Relaxed point defects in Pd7B3 (P63mc)

Each is one defect in a periodic cell, named by the atoms that it adds and removes. Nearby atoms may have rearranged, and its site needn't be the most stable one. Unless it was free, the lattice is the bulk crystal's, which may come from another functional.

One interstitial H atom (B12HPd28), relaxed in r2SCAN with the lattice free:
41
Lattice="-3.8165 -6.6103 0 7.6329 0 0 0 0 9.8381" pbc="T T T"
Pd 3.82 -2.205 0.032
Pd 0.004 -6.014 0.15
Pd -1.387 -3.605 0.15
Pd 1.395 -3.605 0.15
Pd 3.82 -4.975 0.84
Pd 1.421 -0.82 0.84
Pd 6.22 -0.82 0.84
B -1.676 -5.378 1.344
B 1.684 -5.378 1.344
B 0.004 -2.469 1.344
Pd 0.004 -4.408 2.42
Pd 2.436 -3.004 2.622
Pd 5.205 -3.004 2.622
Pd 3.82 -0.606 2.622
Pd -2.407 -5.8 3.285
Pd 2.415 -5.8 3.285
Pd 0.004 -1.624 3.285
B 3.82 -4.117 3.84
B 2.165 -1.249 3.84
B 5.476 -1.249 3.84
H 0.004 -4.408 4.192
Pd 3.82 -2.205 4.955
Pd 0.004 -6.028 5.103
Pd -1.399 -3.599 5.103
Pd 1.406 -3.599 5.103
Pd 3.82 -4.985 5.767
Pd 1.412 -0.815 5.767
Pd 6.228 -0.815 5.767
B -1.669 -5.374 6.325
B 1.677 -5.374 6.325
B 0.004 -2.477 6.325
Pd 0.004 -4.408 7.41
Pd 2.436 -3.004 7.545
Pd 5.205 -3.004 7.545
Pd 3.82 -0.607 7.545
Pd -2.401 -5.797 8.239
Pd 2.409 -5.797 8.239
Pd 0.004 -1.631 8.239
B 3.82 -4.113 8.755
B 2.168 -1.251 8.755
B 5.473 -1.251 8.755

One interstitial S atom (B24Pd56S), relaxed in r2SCAN with the lattice free:
81
Lattice="-4.0107 6.9578 4.7197 4.0069 -6.9643 4.7286 12.0564 6.9784 -0.0077" pbc="T T T"
Pd 7.968 4.693 0.202
B 0.038 -0.005 1.469
B 5.192 0.959 1.467
B 2.249 2.092 1.46
B 4.581 4.113 1.469
S 9.019 7.996 1.528
Pd 2.328 -2.583 2.624
Pd 12.006 2.302 2.553
Pd 4.014 2.366 2.581
Pd 1.111 3.42 2.649
Pd 4.544 -0.662 2.657
Pd 1.682 0.45 2.658
Pd 6.873 1.246 2.661
Pd 9.107 3.313 2.696
Pd 6.288 4.323 2.657
Pd 11.525 5.328 2.671
Pd 3.468 5.422 2.659
Pd 8.477 6.121 2.699
Pd 5.612 7.317 2.655
Pd 10.971 8.286 2.708
Pd 7.801 9.577 2.687
B 3.369 -4.007 3.779
B 5.784 -1.925 3.824
B 10.731 -0.942 3.784
B 7.364 2.892 3.821
B 1.805 5.043 3.842
B -1.216 6.079 3.782
B 2.789 -0.905 3.865
B -0.565 2.962 3.9
B 9.775 4.986 3.877
B 6.727 6.016 3.879
Pd 3.994 -2.291 4.928
Pd 11.209 0.787 4.884
Pd 13.669 2.848 4.93
Pd -0.009 4.707 4.932
Pd 4.563 -5.295 5.021
Pd 6.911 -3.294 4.982
Pd 1.082 -1.166 5.016
Pd 9.063 -1.229 5.013
Pd 6.353 -0.325 5.036
Pd 14.393 -0.311 4.976
Pd 3.434 0.731 5.028
Pd 0.524 1.614 5.032
Pd 8.441 1.587 5.037
Pd 5.642 2.654 5.016
Pd 2.865 3.633 5.008
Pd 10.874 3.66 5.036
Pd 7.949 4.613 4.959
Pd -2.908 5.632 5.014
Pd 5.038 5.739 5.016
Pd 10.381 6.632 5.004
Pd 2.354 6.668 5.015
Pd -0.583 7.7 5.003
Pd 7.418 7.671 5.002
Pd 4.495 8.568 5.016
Pd 1.636 9.627 5.013
Pd 9.709 9.597 5.001
Pd 6.828 10.616 5.074
B 5.211 0.962 6.205
B 2.187 1.978 6.206
B 10.075 2.035 6.213
B 4.557 4.085 6.187
B 12.595 4.222 6.195
B 9.219 7.877 6.178
B 6.17 8.916 6.195
B 8.623 10.95 6.196
Pd 3.985 2.343 7.297
Pd 5.554 7.286 7.343
Pd 2.311 -2.619 7.384
Pd 4.564 -0.673 7.374
Pd 1.593 0.386 7.415
Pd 6.888 1.264 7.398
Pd 1.097 3.373 7.37
Pd 9.032 3.389 7.387
Pd 6.286 4.316 7.37
Pd 3.433 5.398 7.362
Pd 11.49 5.471 7.403
Pd 8.542 6.273 7.377
Pd 10.904 8.264 7.372
B 9.81 4.989 8.518
B 7.366 2.914 8.591

One interstitial C atom (B24CPd56), relaxed in r2SCAN with the lattice free:
81
Lattice="-3.8151 6.6235 4.8987 3.8266 -6.6103 4.89 11.533 6.6574 0.021" pbc="T T T"
Pd 5.201 3.036 0.085
Pd 10.127 5.884 0.828
B 2.161 1.277 1.295
B 5.478 1.266 1.313
B 3.834 4.129 1.299
Pd 3.831 2.215 2.417
Pd 3.894 -0.583 2.549
Pd 11.593 2.287 2.479
Pd 6.26 3.606 2.541
Pd 2.446 -2.936 2.574
Pd 9.016 3.512 2.568
Pd -1.396 3.646 2.556
Pd 1.385 3.598 2.559
Pd 7.732 5.978 2.561
Pd 1.443 0.82 3.23
Pd 6.269 0.841 3.247
Pd 3.825 4.983 3.223
Pd 5.298 7.444 3.239
Pd 10.14 7.489 3.244
Pd 11.511 5.045 3.273
Pd 9.092 0.816 3.467
B 5.52 -1.272 3.747
B -0.025 2.51 3.749
B 6.01 5.323 3.693
B -1.628 5.402 3.744
B 3.82 -4.101 3.761
B 2.212 -1.184 3.766
B 7.582 2.537 3.849
B 1.686 5.349 3.779
B 9.366 5.397 3.824
Pd 3.842 -2.187 4.871
Pd 0.032 4.432 4.871
Pd 7.681 4.452 4.882
Pd 6.273 -3.575 4.99
Pd 3.788 0.617 4.995
Pd 11.512 0.635 5.026
Pd 5.274 2.952 5.003
Pd 12.948 3.029 5.027
Pd 2.493 3.066 4.999
Pd 10.162 3.1 5.015
Pd 0.012 7.243 5.001
Pd 7.886 7.268 4.963
Pd 9.177 9.666 5.05
Pd 6.464 9.866 4.954
C 5.923 7.82 5.155
Pd 5.271 5.749 5.647
Pd 3.851 -4.952 5.69
Pd 1.437 -0.813 5.686
Pd 6.241 -0.795 5.673
Pd 0.046 1.647 5.672
Pd -2.374 5.826 5.673
Pd 2.427 5.816 5.7
Pd 10.15 5.851 5.731
Pd 3.74 8.297 5.659
Pd 9.095 -0.817 5.754
Pd 7.671 1.659 5.776
B 5.451 1.206 6.205
B 2.164 1.3 6.197
B 9.844 1.316 6.158
B 13.183 1.272 6.221
B 3.906 4.134 6.208
B 11.573 4.167 6.224
B 9.42 7.915 6.275
B 7.825 10.831 6.266
B 5.942 8.196 6.591
Pd 3.849 2.232 7.313
Pd 11.526 2.243 7.308
Pd 3.882 -0.587 7.446
Pd 1.398 3.605 7.44
Pd 6.247 3.726 7.44
Pd 9.03 3.614 7.452
Pd 7.749 6.079 7.483
Pd 1.456 0.841 8.131
Pd 6.24 0.847 8.126
Pd 3.842 5.022 8.139
Pd 11.551 5.058 8.128
Pd 10.16 7.501 8.179
B 7.565 2.55 8.588
B 9.398 5.344 8.707
B 6.078 5.431 8.701
Pd 7.705 4.42 9.772

One interstitial Cl atom (B24ClPd56), relaxed in r2SCAN with the lattice free:
81
Lattice="-3.8822 6.6946 4.8884 3.8855 -6.7011 4.9001 11.5961 6.6658 -0.0001" pbc="T T T"
Pd 5.331 2.959 0.105
Pd 10.278 5.56 0.77
B 5.539 1.22 1.298
B 2.307 1.348 1.29
B 3.919 4.124 1.384
B 11.547 6.739 2.053
Pd 3.859 2.218 2.445
Pd 2.47 -3.076 2.517
Pd 9.033 3.616 2.546
Pd -1.448 3.712 2.545
Pd 7.712 6.092 2.547
Pd 3.814 -0.651 2.609
Pd 1.38 3.658 2.57
Pd 6.241 3.716 2.571
Pd 9.021 0.834 3.129
Pd 6.214 0.833 3.242
Pd 11.492 5.029 3.202
Pd 1.443 0.865 3.264
Pd 3.772 5.035 3.28
Pd 5.215 7.444 3.263
Pd 10.18 7.531 3.457
B 3.889 -4.2 3.618
B 7.608 2.527 3.722
B 1.661 5.443 3.749
B -1.675 5.46 3.708
B 6.042 5.495 3.716
B 5.536 -1.274 3.759
B -0.028 2.626 3.78
B 9.286 5.328 3.824
B 2.192 -1.404 3.882
B 9.928 -1.07 3.853
Pd 3.885 -2.304 4.88
Pd 11.602 -2.146 4.908
Pd 12.862 3.428 4.908
Pd 7.633 4.448 4.876
Pd -0.033 4.498 4.862
Pd 6.474 -3.546 5
Pd 3.806 0.604 5.012
Pd 10.977 0.617 4.951
Pd 5.257 2.986 5.027
Pd 2.472 3.092 5.024
Pd 10.123 3.181 5.014
Pd -0.027 7.306 5.009
Pd 7.68 7.266 5.008
Pd 6.234 9.608 4.961
Pd 9.086 9.703 4.982
Pd 7.688 1.631 5.636
Pd 5.236 5.859 5.643
Pd 4.186 -4.987 5.679
Pd 8.957 -0.935 5.738
Pd 6.205 -0.8 5.707
Pd 1.407 -0.67 5.711
Pd -0.002 1.735 5.698
Pd -2.388 5.831 5.716
Pd 2.375 5.878 5.689
Pd 10.112 5.875 5.708
Pd 3.794 8.34 5.668
Cl 13.152 1.196 5.81
B 5.964 7.902 6.148
B 5.487 1.211 6.18
B 2.175 1.333 6.19
B 3.908 4.166 6.24
B 11.521 4.227 6.241
B 9.351 7.935 6.197
B 7.664 10.669 6.166
B 9.722 1.53 6.363
Pd 3.862 2.244 7.32
Pd 7.661 8.891 7.316
Pd 11.426 2.344 7.388
Pd 3.896 -0.607 7.456
Pd 8.905 3.508 7.481
Pd 1.39 3.648 7.455
Pd 6.18 3.883 7.476
Pd 7.82 6.092 7.475
Pd 1.482 0.836 8.132
Pd 6.283 0.867 8.099
Pd 3.767 5.097 8.123
Pd 11.595 5.062 8.117
Pd 10.208 7.507 8.059
B 9.425 5.311 8.535
B 7.411 2.646 8.743

One interstitial Ni atom (B24NiPd56), relaxed in r2SCAN with the lattice free:
81
Lattice="-3.9643 6.8781 4.771 3.9601 -6.8738 4.7565 11.9785 6.9285 0.0122" pbc="T T T"
Pd 7.984 4.661 0.211
Pd 10.63 6.126 0.837
B 2.154 1.918 1.415
B 5.213 0.913 1.466
B 4.601 4.01 1.492
Pd 2.385 -2.61 2.644
Pd 3.965 2.284 2.573
Pd 11.952 2.335 2.622
Pd 1.096 3.297 2.617
Pd 9.134 3.367 2.627
Pd 6.342 4.313 2.643
Pd 8.072 9.166 2.554
Pd 4.556 -0.681 2.667
Pd 1.632 0.333 2.672
Pd 9.559 0.432 2.729
Pd 6.851 1.206 2.715
Pd -1.667 4.267 2.734
Pd 3.538 5.316 2.719
Pd 8.565 6.279 2.686
Pd 5.599 7.261 2.741
Pd 10.809 8.123 2.741
Pd 11.732 5.195 3.009
B 10.668 -0.914 3.833
B 7.426 2.861 3.789
B 1.847 4.919 3.832
B 9.831 5.017 3.827
B 3.454 -3.98 3.863
B 5.829 -1.875 3.873
B 2.78 -0.919 3.866
Ni 13.503 0.551 3.876
B -0.594 2.828 3.86
B -1.086 5.95 3.862
B 6.817 6.007 3.853
Pd 0.675 1.571 4.932
Pd 8.019 4.567 4.885
Pd 6.874 -3.303 5.046
Pd 4.036 -2.257 4.974
Pd 3.484 0.714 5.032
Pd 5.692 2.629 5.033
Pd 2.934 3.568 5.017
Pd 0.082 4.542 4.967
Pd -0.493 7.594 5.039
Pd 6.936 10.397 4.987
Pd 4.381 -5.386 5.071
Pd 9.047 -1.206 5.093
Pd 6.4 -0.317 5.098
Pd 11.262 0.697 5.098
Pd 8.466 1.626 5.117
Pd 13.689 2.82 5.092
Pd -2.68 5.632 5.147
Pd 5.189 5.694 5.124
Pd 2.42 6.501 5.093
Pd 10.361 6.594 5.117
Pd 7.496 7.604 5.054
Pd 4.515 8.448 5.123
Pd 1.734 9.486 5.093
Pd 9.667 9.468 5.086
Pd 1.202 -1.157 5.22
Pd 10.827 3.637 5.158
B 13.271 0.895 5.938
B 5.237 0.952 6.247
B 2.231 1.958 6.238
B 4.587 4.033 6.207
B 6.237 8.837 6.211
B 8.593 10.916 6.218
B 10.151 1.996 6.32
B 12.496 4.135 6.345
B 9.274 7.763 6.512
Pd -0.768 1.472 7.167
Pd 8.268 5.967 7.177
Pd 4.593 -0.703 7.407
Pd 4.017 2.293 7.352
Pd 1.233 3.386 7.432
Pd 1.722 0.374 7.494
Pd 6.877 1.239 7.499
Pd 9.15 3.362 7.524
Pd 6.219 4.198 7.503
Pd 3.537 5.338 7.463
Pd 11.457 5.501 7.57
B 7.441 2.882 8.657
B 9.717 5.287 8.666

One interstitial O atom (B24OPd56), relaxed in r2SCAN with the lattice free:
81
Lattice="-3.828 6.6125 4.9029 3.8017 -6.6283 4.9038 11.566 6.6906 -0.0402" pbc="T T T"
Pd 5.244 2.971 0.128
Pd 7.611 4.396 0.063
Pd 10.141 5.884 0.984
B 5.493 1.219 1.312
B 2.158 1.287 1.287
B 3.854 4.134 1.306
Pd 3.836 2.215 2.415
Pd 2.387 -2.897 2.547
Pd -1.335 3.585 2.526
Pd 1.408 3.589 2.549
Pd 3.866 -0.581 2.552
Pd 6.272 3.645 2.578
Pd 9.074 3.604 2.554
Pd 7.716 6.063 2.561
Pd 1.427 0.816 3.22
Pd 6.213 0.831 3.246
Pd 3.81 4.965 3.244
Pd 10.124 7.544 3.217
Pd 8.991 0.893 3.313
Pd 11.555 5.03 3.252
Pd 5.282 7.346 3.276
B 0.008 2.491 3.738
B 9.387 5.397 3.679
B 3.792 -4.089 3.752
B 5.496 -1.251 3.756
B 2.201 -1.182 3.765
B 9.778 -1.227 3.842
B 7.647 2.542 3.788
B 1.694 5.341 3.758
B -1.618 5.376 3.75
B 6.041 5.4 3.758
B 3.734 9.084 3.828
Pd 3.813 -2.21 4.871
Pd 0.013 4.416 4.865
Pd 7.685 4.458 4.865
Pd 6.263 -3.587 4.997
Pd 3.787 0.61 5.01
Pd 11.434 0.626 5.031
Pd 2.462 3.035 5.011
Pd 5.245 2.988 5.015
Pd 12.94 3.028 4.972
Pd 10.159 3.099 4.998
Pd -0.022 7.213 5.006
Pd 7.692 7.327 4.974
Pd 9.158 9.687 4.96
Pd 6.383 9.805 4.991
Pd 10.139 5.893 5.539
Pd 3.816 -4.989 5.695
Pd 1.422 -0.818 5.685
Pd 6.204 -0.824 5.697
Pd 9.033 -0.816 5.73
Pd 0.026 1.647 5.667
Pd 7.615 1.619 5.682
Pd -2.406 5.798 5.698
Pd 2.4 5.815 5.695
Pd 5.213 5.768 5.659
Pd 3.899 8.236 5.715
B 11.6 4.202 6.121
B 9.422 7.955 6.107
B 5.462 1.223 6.21
B 2.152 1.279 6.229
B 13.151 1.291 6.168
B 3.858 4.116 6.22
B 7.844 10.785 6.235
B 9.795 1.392 6.288
B 6.091 7.774 6.334
Pd 3.822 2.207 7.331
Pd 11.514 2.297 7.307
Pd 7.731 8.861 7.306
Pd 8.901 3.293 7.417
Pd 1.362 3.599 7.45
Pd 7.319 6.125 7.384
Pd 3.847 -0.615 7.453
Pd 6.211 3.641 7.494
O 9.448 5.58 7.878
Pd 6.22 0.815 8.148
Pd 3.807 4.992 8.147
Pd 11.751 5.037 8.09
Pd 10.219 7.7 8.087
Pd 1.458 0.836 8.163
B 9.388 5.024 9.072
